Relaxed point defects in In4As3P (Pmm2)

Each is one defect in a periodic cell, named by the atoms that it adds and removes. Nearby atoms may have rearranged, and its site needn't be the most stable one. Unless it was free, the lattice is the bulk crystal's, which may come from another functional.

Nb in place of one In atom (As18In23NbP6, charge +2), relaxed in r2SCAN+rVV10:
48
Lattice="0 8.5309 -6.0316 0 8.5309 6.0316 12.7926 0 0" pbc="T T T"
In 12.79 8.512 -6.008
As 2.126 8.516 -4.497
As 6.396 8.509 -4.523
As 10.652 8.513 -4.508
In 6.4 10.699 -3.065
In 2.174 6.317 -3.035
In 6.397 6.346 -3.028
In 10.611 6.324 -3.036
In 2.124 10.686 -3.024
In 10.672 10.68 -3.029
As 4.262 2.143 -1.472
As 8.515 2.136 -1.48
As 4.267 6.393 -1.481
As 8.522 6.391 -1.474
As -0.001 10.691 -1.507
As 4.272 10.724 -1.529
As 8.527 10.715 -1.529
As 4.262 14.876 -1.523
As 8.518 14.861 -1.529
As 12.786 14.906 -1.495
As 12.789 2.301 -1.412
As 12.789 6.265 -1.429
In 4.294 4.272 0.044
In 8.485 4.26 0.039
In 4.268 8.575 -0.025
In 8.524 8.572 -0.016
In 12.789 8.559 0.028
In 4.261 17.021 -0.015
In 8.52 17.012 -0.028
Nb 0.001 4.288 0.11
In 4.278 12.798 0.08
In 8.51 12.788 0.082
In 12.789 12.793 0.085
P 2.043 4.267 1.445
P 10.745 4.261 1.436
P 6.391 4.266 1.514
As 2.138 8.556 1.529
As 6.394 8.55 1.511
As 10.654 8.557 1.537
P 2.13 12.793 1.502
P 6.393 12.795 1.527
P 10.656 12.797 1.506
In 2.114 6.38 3.008
In 6.389 6.362 2.97
In 10.667 6.373 3.001
In 2.176 10.739 2.999
In 6.385 10.714 3.004
In 10.61 10.745 3.004

Nb in place of one In atom (As18In23NbP6, atomic moments summing to 1.6 μB), relaxed in r2SCAN+rVV10:
48
Lattice="0 8.5309 -6.0316 0 8.5309 6.0316 12.7926 0 0" pbc="T T T"
As 2.123 8.524 -4.503
As 6.392 8.524 -4.519
As 10.66 8.527 -4.508
In 2.12 6.337 -3.028
In 6.39 6.348 -3.028
In 10.657 6.342 -3.031
In 2.131 10.715 -3.034
In 6.396 10.707 -3.039
In 10.668 10.722 -3.045
As 4.262 2.158 -1.498
As 8.524 2.165 -1.501
As 12.786 6.315 -1.461
As 4.257 6.366 -1.497
As 8.524 6.374 -1.496
As -0.001 10.696 -1.503
As 4.266 10.697 -1.506
As 8.531 10.702 -1.512
As 4.256 14.891 -1.509
As 8.521 14.892 -1.505
As 12.785 14.904 -1.496
As 12.791 2.239 -1.448
In 4.255 8.533 -0.015
In 8.538 8.543 -0.016
In 12.788 8.531 -0.021
Nb 0.002 4.281 0.114
In 4.265 4.26 0.079
In 8.521 4.266 0.077
In 4.266 12.795 0.076
In 8.523 12.795 0.077
In 12.79 12.798 0.08
P 2.085 4.261 1.479
P 6.393 4.265 1.518
P 10.706 4.272 1.471
As 2.125 8.54 1.526
As 6.397 8.535 1.511
As 10.663 8.543 1.53
P 2.133 12.795 1.507
P 6.393 12.797 1.516
P 10.655 12.795 1.509
In 2.118 6.341 2.992
In 10.656 6.344 2.994
In 6.39 6.352 2.994
In 2.122 10.721 3.007
In 6.393 10.712 2.999
In 10.667 10.726 3.011
In 4.253 8.521 6.015
In 8.529 8.527 6.013
In 12.79 8.54 6.014

Nb in place of one In atom (As18In23NbP6, charge -2, atomic moments summing to 2.7 μB), relaxed in r2SCAN+rVV10:
48
Lattice="0 8.5309 -6.0316 0 8.5309 6.0316 12.7926 0 0" pbc="T T T"
As 2.103 8.524 -4.531
As 10.666 8.529 -4.519
As 6.387 8.558 -4.507
In 2.114 10.743 -3.104
In 10.634 10.736 -3.082
In 2.079 6.365 -3
In 6.386 6.357 -3.049
In 10.705 6.354 -3.011
In 6.386 10.725 -2.99
As 4.263 2.183 -1.517
As 8.53 2.17 -1.512
As 4.26 6.359 -1.512
As 8.523 6.353 -1.52
As 4.227 10.688 -1.496
As 8.53 10.682 -1.474
As 12.781 10.708 -1.548
As 4.259 14.908 -1.472
As 8.553 14.901 -1.494
As 12.789 2.289 -1.405
As 12.789 6.255 -1.406
In 0.007 8.514 -0.086
In 4.248 0.031 -0.01
In 4.255 8.519 -0.011
In 8.537 8.5 -0.005
In 4.299 4.269 0.1
In 8.501 4.262 0.093
In 4.238 12.787 0.091
In 8.54 12.8 0.09
In 12.786 12.796 0.057
Nb 0.006 4.269 0.232
P 10.644 4.253 1.444
P 2.159 4.285 1.452
As 2.117 8.536 1.514
As 6.396 8.507 1.524
As 10.685 8.536 1.504
P 2.111 12.809 1.526
P 6.39 12.793 1.501
P 10.667 12.789 1.525
P 6.403 4.266 1.553
In 10.667 6.318 2.938
In 2.152 6.331 2.963
In 6.398 6.337 3.037
In 2.081 10.713 3.021
In 6.399 10.704 2.99
In 10.706 10.701 3.027
As 0.003 6.362 4.497
In 8.526 8.54 6.021
In 12.776 8.559 5.951

Nb in place of one In atom (As18In23NbP6, charge -4), loosely relaxed in r2SCAN+rVV10:
48
Lattice="0 8.5309 -6.0316 0 8.5309 6.0316 12.7926 0 0" pbc="T T T"
In 8.7 8.539 -5.829
Nb 0.951 8.562 -5.351
As 6.301 8.54 -4.721
As 11.053 8.53 -4.563
As 3.06 8.577 -3.988
In 1.481 6.419 -3.485
In 1.429 10.713 -3.471
In 6.213 6.479 -3.058
In 6.209 10.596 -3.059
In 10.554 6.453 -3.004
In 10.528 10.613 -3.02
As 3.962 10.706 -1.654
As 4.336 2.311 -1.575
As 3.975 6.36 -1.64
As 4.35 14.795 -1.56
As 8.618 2.135 -1.453
As 8.394 6.39 -1.488
As 8.385 10.685 -1.489
As 12.649 6.369 -1.405
As 12.604 10.724 -1.387
As 8.629 14.938 -1.44
As 0.169 1.912 -1.233
As 0.155 15.187 -1.236
In 4.217 8.538 -0.152
In 12.761 4.208 0.04
In 8.543 8.538 0.032
In 4.313 12.68 0.04
In 12.79 12.893 0.041
In 8.572 4.273 0.11
In 4.3 4.398 0.067
In 0.057 8.542 0.065
In 8.588 12.792 0.117
P 2.115 4.368 1.446
P 2.146 12.743 1.437
P 6.427 4.245 1.537
As 6.36 8.54 1.503
P 6.434 12.84 1.526
P 10.695 4.276 1.62
As 2.205 8.549 1.585
As 10.698 8.536 1.582
P 10.713 12.801 1.622
In 2.11 6.31 3.045
In 6.499 6.346 3.004
In 6.488 10.74 2.992
In 2.1 10.797 3.026
In 10.855 6.383 3.156
In 10.853 10.689 3.164
In 3.479 8.562 5.401

Nb in place of one In atom (As18In23NbP6, charge -3, atomic moments summing to 2.1 μB), loosely relaxed in r2SCAN+rVV10:
48
Lattice="0 8.5309 -6.0316 0 8.5309 6.0316 12.7926 0 0" pbc="T T T"
In 8.539 8.544 -6.021
As 2.121 8.533 -4.514
As 6.383 8.575 -4.505
As 10.675 8.56 -4.491
In 2.105 10.77 -3.115
In 10.631 10.778 -3.068
In 2.083 6.381 -2.976
In 6.374 6.375 -3.046
In 10.717 6.366 -3.008
In 6.383 10.741 -2.98
As 4.274 2.195 -1.521
As 8.552 2.183 -1.487
As 4.264 6.356 -1.487
As 8.521 6.378 -1.533
As 4.215 10.706 -1.497
As 8.523 10.704 -1.453
As 12.777 10.721 -1.542
As 8.586 14.917 -1.489
As 0.028 2.302 -1.358
As 12.788 6.25 -1.38
As 4.288 14.902 -1.441
In 0.019 8.524 -0.078
In 4.246 0.049 -0.015
In 4.243 8.537 -0.011
In 8.537 8.511 -0.001
In 4.27 4.257 0.137
In 8.483 4.299 0.096
In 4.254 12.783 0.121
In 8.552 12.829 0.11
In 12.791 12.811 0.06
Nb 12.741 4.273 0.229
P 2.073 4.285 1.416
P 10.625 4.291 1.45
As 2.119 8.529 1.53
As 6.393 8.516 1.52
As 10.685 8.567 1.502
P 2.112 12.832 1.54
P 6.409 12.797 1.526
P 10.681 12.79 1.544
P 6.394 4.287 1.572
In 10.7 6.352 2.936
In 2.19 6.311 2.963
In 2.085 10.719 3.021
In 6.428 10.699 3.005
In 6.421 6.357 3.056
In 10.741 10.711 3.062
As 0.033 6.378 4.502
In 12.787 8.562 5.979

Nb in place of one In atom (As18In23NbP6, charge -1, atomic moments summing to 2.2 μB), relaxed in r2SCAN+rVV10:
48
Lattice="0 8.5309 -6.0316 0 8.5309 6.0316 12.7926 0 0" pbc="T T T"
As 2.131 8.504 -4.506
As 6.391 8.531 -4.513
As 10.677 8.549 -4.531
In 2.137 10.704 -3.055
In 10.656 10.739 -3.055
In 2.092 6.326 -3
In 6.384 6.344 -3.033
In 10.688 6.371 -3.039
In 6.391 10.718 -3.029
As 4.261 2.157 -1.518
As 8.53 2.189 -1.503
As 4.256 6.338 -1.499
As 8.531 6.376 -1.518
As 4.26 10.686 -1.496
As 8.529 10.694 -1.502
As 12.791 10.69 -1.518
As 4.257 14.896 -1.503
As 8.526 14.909 -1.493
As 12.791 14.911 -1.511
As 0.022 2.292 -1.424
As 12.767 6.259 -1.431
In 12.771 8.504 -0.057
In 4.249 8.509 -0.02
In 8.529 8.528 -0.015
In 4.271 4.233 0.094
In 8.514 4.293 0.087
In 4.249 12.794 0.078
In 8.534 12.798 0.075
In 12.789 12.799 0.066
Nb 12.78 4.277 0.218
P 2.123 4.238 1.474
P 6.396 4.265 1.522
P 10.649 4.294 1.488
As 2.109 8.515 1.504
As 6.392 8.53 1.513
As 10.661 8.563 1.526
P 2.122 12.791 1.513
P 6.393 12.797 1.5
P 10.662 12.802 1.513
In 2.13 6.317 2.974
In 6.397 6.343 3.001
In 10.653 6.362 2.982
In 2.101 10.693 2.999
In 6.403 10.716 2.994
In 10.696 10.736 3.035
In 4.26 8.533 6.01
In 0.021 8.57 5.98
In 8.53 8.551 6.015

Nb in place of one In atom (As18In23NbP6, charge +1, atomic moments summing to 0.8 μB), relaxed in r2SCAN+rVV10:
48
Lattice="0 8.5309 -6.0316 0 8.5309 6.0316 12.7926 0 0" pbc="T T T"
As 2.119 8.514 -4.51
As 6.389 8.51 -4.524
As 10.65 8.517 -4.52
In 6.393 10.697 -3.057
In 2.143 6.318 -3.043
In 6.389 6.341 -3.027
In 10.624 6.328 -3.048
In 2.128 10.692 -3.034
In 10.666 10.696 -3.048
As 4.259 2.144 -1.49
As 8.519 2.148 -1.495
As -0.001 2.285 -1.459
As 12.778 6.268 -1.477
As 4.254 6.376 -1.495
As 8.52 6.38 -1.488
As 4.266 10.704 -1.521
As 8.526 10.706 -1.529
As 12.788 10.677 -1.511
As 4.259 14.879 -1.521
As 8.515 14.875 -1.519
As 12.781 14.907 -1.502
In 12.786 8.526 0.002
In 4.26 8.55 -0.023
In 8.529 8.558 -0.022
In 4.254 17.03 -0.02
Nb -0.001 4.286 0.103
In 4.275 4.262 0.053
In 8.501 4.259 0.052
In 4.275 12.792 0.072
In 8.509 12.786 0.074
In 12.788 12.788 0.073
P 2.053 4.252 1.466
P 6.388 4.262 1.513
P 10.732 4.269 1.459
As 2.131 8.538 1.521
As 6.394 8.541 1.506
As 10.655 8.546 1.528
P 2.133 12.786 1.493
P 6.391 12.792 1.521
P 10.651 12.789 1.495
In 2.115 6.352 2.993
In 6.388 6.356 2.977
In 10.653 6.357 2.993
In 2.148 10.724 2.994
In 6.387 10.709 3.001
In 10.638 10.733 3.002
In 8.517 8.501 6.003
In 12.787 8.532 6.025

Nb in place of one In atom (As18In23NbP6, charge +2), relaxed in HSE06:
48
Lattice="0 8.5309 -6.0316 0 8.5309 6.0316 12.7926 0 0" pbc="T T T"
In 12.791 8.516 -6.002
As 2.125 8.514 -4.496
As 6.394 8.511 -4.525
As 10.655 8.51 -4.504
In 6.4 10.699 -3.06
In 2.175 6.313 -3.031
In 6.396 6.346 -3.032
In 10.609 6.318 -3.033
In 2.119 10.684 -3.025
In 10.675 10.679 -3.03
As 4.264 2.14 -1.474
As 8.515 2.135 -1.48
As 4.269 6.394 -1.482
As 8.52 6.391 -1.475
As -0.001 10.682 -1.504
As 4.266 10.723 -1.531
As 8.531 10.716 -1.53
As 4.258 14.877 -1.527
As 8.524 14.866 -1.53
As 12.786 14.913 -1.491
As 12.79 2.315 -1.403
As 12.788 6.249 -1.422
In 4.295 4.27 0.038
In 8.483 4.26 0.036
In 4.265 8.574 -0.023
In 8.525 8.571 -0.016
In 12.789 8.551 0.033
In 4.259 17.021 -0.015
In 8.523 17.014 -0.024
Nb 0.001 4.288 0.112
In 4.273 12.797 0.076
In 8.514 12.79 0.078
In 12.79 12.793 0.078
P 2.038 4.268 1.439
P 10.752 4.263 1.43
P 6.39 4.266 1.516
As 6.393 8.549 1.509
As 2.137 8.559 1.53
As 10.654 8.559 1.537
P 2.125 12.794 1.503
P 6.393 12.795 1.52
P 10.661 12.795 1.505
In 2.109 6.384 3.007
In 6.39 6.362 2.973
In 10.672 6.377 3.002
In 2.177 10.744 3.002
In 6.387 10.714 3.001
In 10.61 10.749 3.007

Nb in place of one In atom (As18In23NbP6, charge +1, atomic moments summing to 0.8 μB), relaxed in HSE06:
48
Lattice="0 8.5309 -6.0316 0 8.5309 6.0316 12.7926 0 0" pbc="T T T"
As 2.122 8.52 -4.504
As 6.389 8.515 -4.522
As 10.655 8.52 -4.512
In 2.149 6.325 -3.034
In 6.391 6.345 -3.027
In 10.628 6.329 -3.038
In 2.127 10.696 -3.028
In 6.396 10.7 -3.05
In 10.67 10.698 -3.038
As 4.262 2.148 -1.486
As 8.521 2.149 -1.49
As 0.002 2.3 -1.455
As 12.782 6.264 -1.473
As 4.26 6.382 -1.49
As 8.521 6.382 -1.485
As 4.265 10.708 -1.517
As 8.529 10.709 -1.521
As 12.79 10.673 -1.501
As 4.259 14.884 -1.52
As 8.522 14.882 -1.517
As 12.784 14.921 -1.492
In 12.788 0.014 0.004
In 12.787 8.522 0.009
In 4.259 8.554 -0.017
In 8.531 8.558 -0.016
In 4.253 17.033 -0.016
Nb 0.001 4.29 0.113
In 4.276 4.266 0.054
In 8.506 4.262 0.055
In 4.269 12.797 0.074
In 8.517 12.793 0.076
In 12.79 12.794 0.073
P 2.055 4.26 1.476
P 6.39 4.265 1.516
P 10.734 4.273 1.469
As 2.132 8.546 1.526
As 6.395 8.545 1.509
As 10.656 8.551 1.533
P 2.128 12.794 1.502
P 6.392 12.795 1.517
P 10.658 12.794 1.503
In 2.114 6.363 2.999
In 6.392 6.36 2.982
In 10.661 6.364 3
In 2.151 10.734 3.003
In 6.39 10.714 3.004
In 10.639 10.739 3.008
In 8.523 8.505 6.011

Nb in place of one In atom (As18In23NbP6, charge -2, atomic moments summing to 2.7 μB), relaxed in HSE06:
48
Lattice="0 8.5309 -6.0316 0 8.5309 6.0316 12.7926 0 0" pbc="T T T"
As 2.106 8.528 -4.533
As 10.666 8.531 -4.522
As 6.387 8.558 -4.511
In 2.112 10.747 -3.103
In 10.644 10.738 -3.083
In 2.069 6.366 -3.002
In 6.387 6.359 -3.045
In 10.719 6.356 -3.008
In 6.386 10.725 -2.992
As 4.257 2.181 -1.525
As 8.535 2.17 -1.517
As 4.254 6.361 -1.518
As 8.529 6.355 -1.526
As 4.225 10.685 -1.497
As 8.536 10.681 -1.479
As 12.783 10.702 -1.537
As 4.253 14.91 -1.478
As 8.554 14.904 -1.493
As 12.784 2.3 -1.403
As 0 6.244 -1.404
In 0.006 8.499 -0.084
In 4.246 0.031 -0.013
In 4.253 8.517 -0.012
In 8.539 8.5 -0.008
In 4.296 4.268 0.092
In 8.502 4.265 0.088
In 4.239 12.789 0.086
In 8.541 12.798 0.087
In 12.787 12.797 0.055
Nb 0.005 4.268 0.269
P 2.181 4.283 1.461
P 6.401 4.264 1.546
P 10.62 4.253 1.455
As 2.118 8.535 1.511
As 6.397 8.506 1.522
As 10.681 8.532 1.502
P 2.113 12.807 1.527
P 6.391 12.794 1.505
P 10.668 12.791 1.526
In 10.667 6.314 2.939
In 2.144 6.328 2.959
In 6.398 6.335 3.035
In 2.066 10.711 3.025
In 6.4 10.701 2.993
In 10.716 10.698 3.025
As 0.001 6.369 4.504
In 8.531 8.543 6.02
In 12.777 8.575 5.952

Nb in place of one In atom (As18In23NbP6, charge -4), loosely relaxed in HSE06:
48
Lattice="0 8.5309 -6.0316 0 8.5309 6.0316 12.7926 0 0" pbc="T T T"
As 2.159 8.495 -4.459
As 6.445 8.628 -4.5
As 10.708 8.571 -4.482
In 1.118 10.831 -3.724
In 6.418 6.403 -3.065
In 2.055 6.311 -3.002
In 10.708 6.376 -2.997
In 10.541 10.792 -2.987
In 6.2 10.791 -2.944
As 3.907 10.718 -1.687
As 4.281 6.444 -1.551
As 8.601 2.228 -1.499
As 8.548 6.304 -1.481
As 8.399 10.699 -1.459
As 8.48 14.925 -1.48
As 12.734 14.874 -1.497
As 12.781 6.128 -1.379
As 12.672 10.594 -1.399
As 4.225 14.944 -1.442
As 0.074 2.35 -1.222
In 4.24 8.672 -0.088
In 4.275 0.054 0.029
In 8.589 0.06 -0.014
In 4.432 4.311 -0.024
In 12.762 8.365 0
In 8.538 8.492 -0.016
In 4.243 12.701 -0.004
In 8.518 12.814 0.104
In 12.785 12.761 0.073
In 8.806 4.24 0.289
Nb 0.465 4.264 0.432
P 11.103 4.248 1.533
P 6.494 4.279 1.518
As 6.372 8.533 1.491
As 2.131 8.593 1.52
P 2.143 12.8 1.492
P 6.363 12.809 1.51
P 10.665 12.812 1.533
P 2.556 4.398 1.642
As 10.647 8.529 1.563
In 6.315 6.347 3.003
In 10.6 6.286 2.956
In 2.078 6.439 3.011
In 6.456 10.708 3.003
In 2.024 10.754 3.044
In 10.842 10.728 3.089
As 4.286 10.703 4.476
In 0.054 8.519 5.982

Nb in place of one In atom (As18In23NbP6, charge -3, atomic moments summing to 1 μB), loosely relaxed in HSE06:
48
Lattice="0 8.5309 -6.0316 0 8.5309 6.0316 12.7926 0 0" pbc="T T T"
As 2.138 8.478 -4.531
As 6.436 8.617 -4.477
As 10.698 8.552 -4.489
In 1.179 10.812 -3.732
In 6.413 6.384 -3.065
In 2.113 6.349 -2.983
In 10.726 6.371 -2.973
In 10.618 10.749 -2.987
In 6.239 10.765 -2.899
As 3.929 10.714 -1.672
As 4.272 2.21 -1.499
As 8.567 2.191 -1.505
As 8.54 6.35 -1.486
As 4.303 6.454 -1.522
As 8.454 10.689 -1.46
As 0.007 14.874 -1.528
As 8.541 14.91 -1.462
As 12.782 2.32 -1.361
As 0.03 6.217 -1.394
As 12.737 10.65 -1.398
As 4.305 14.932 -1.417
In 4.277 8.68 -0.067
In 8.565 0.04 0.012
In 4.289 0.056 0.028
In 4.406 4.356 0.046
In 0.022 8.441 0.006
In 8.539 8.518 0.017
In 4.251 12.693 0.016
In 0.017 12.798 0.101
In 8.533 12.791 0.112
In 8.635 4.254 0.16
Nb 0.252 4.232 0.367
P 10.8 4.22 1.483
As 6.389 8.529 1.533
As 2.17 8.572 1.538
P 2.158 12.817 1.534
P 6.381 12.797 1.512
P 10.671 12.819 1.545
P 6.481 4.261 1.553
P 2.44 4.391 1.569
As 10.677 8.497 1.556
In 6.393 6.339 3.027
In 10.652 6.266 2.977
In 2.204 6.413 3.034
In 2.061 10.746 3.047
In 6.412 10.717 3.015
In 10.745 10.709 3.025
In 0.012 8.551 5.954

Nb in place of one In atom (As18In23NbP6, charge -1, atomic moments summing to 2.2 μB), relaxed in HSE06:
48
Lattice="0 8.5309 -6.0316 0 8.5309 6.0316 12.7926 0 0" pbc="T T T"
As 2.127 8.504 -4.51
As 6.391 8.537 -4.516
As 10.677 8.548 -4.532
In 2.138 10.703 -3.053
In 10.655 10.74 -3.057
In 2.084 6.328 -3
In 6.385 6.348 -3.035
In 10.693 6.371 -3.032
In 6.391 10.719 -3.028
As 4.26 2.157 -1.523
As 8.532 2.186 -1.508
As 4.254 6.342 -1.505
As 8.53 6.376 -1.521
As 4.259 10.683 -1.495
As 8.531 10.69 -1.501
As 12.791 10.689 -1.516
As 0 14.911 -1.511
As 4.256 14.9 -1.503
As 8.527 14.913 -1.492
As 0.022 2.299 -1.424
As 12.767 6.25 -1.433
In 12.774 8.493 -0.063
In 8.533 0.024 -0.015
In 4.249 8.507 -0.019
In 8.534 8.525 -0.014
In 4.273 4.236 0.087
In 8.511 4.29 0.081
In 4.25 12.794 0.075
In 8.538 12.798 0.073
In 12.788 12.798 0.065
Nb 12.777 4.278 0.247
P 2.146 4.237 1.481
P 6.394 4.265 1.517
P 10.622 4.295 1.496
As 2.11 8.517 1.502
As 6.392 8.525 1.512
As 10.665 8.561 1.523
P 2.124 12.79 1.513
P 6.395 12.797 1.501
P 10.662 12.804 1.516
In 2.132 6.317 2.97
In 6.397 6.342 3.003
In 10.65 6.362 2.985
In 2.094 10.694 3.004
In 6.402 10.712 2.992
In 10.706 10.735 3.036
In 4.255 8.536 6.012
In 0.018 8.578 5.973
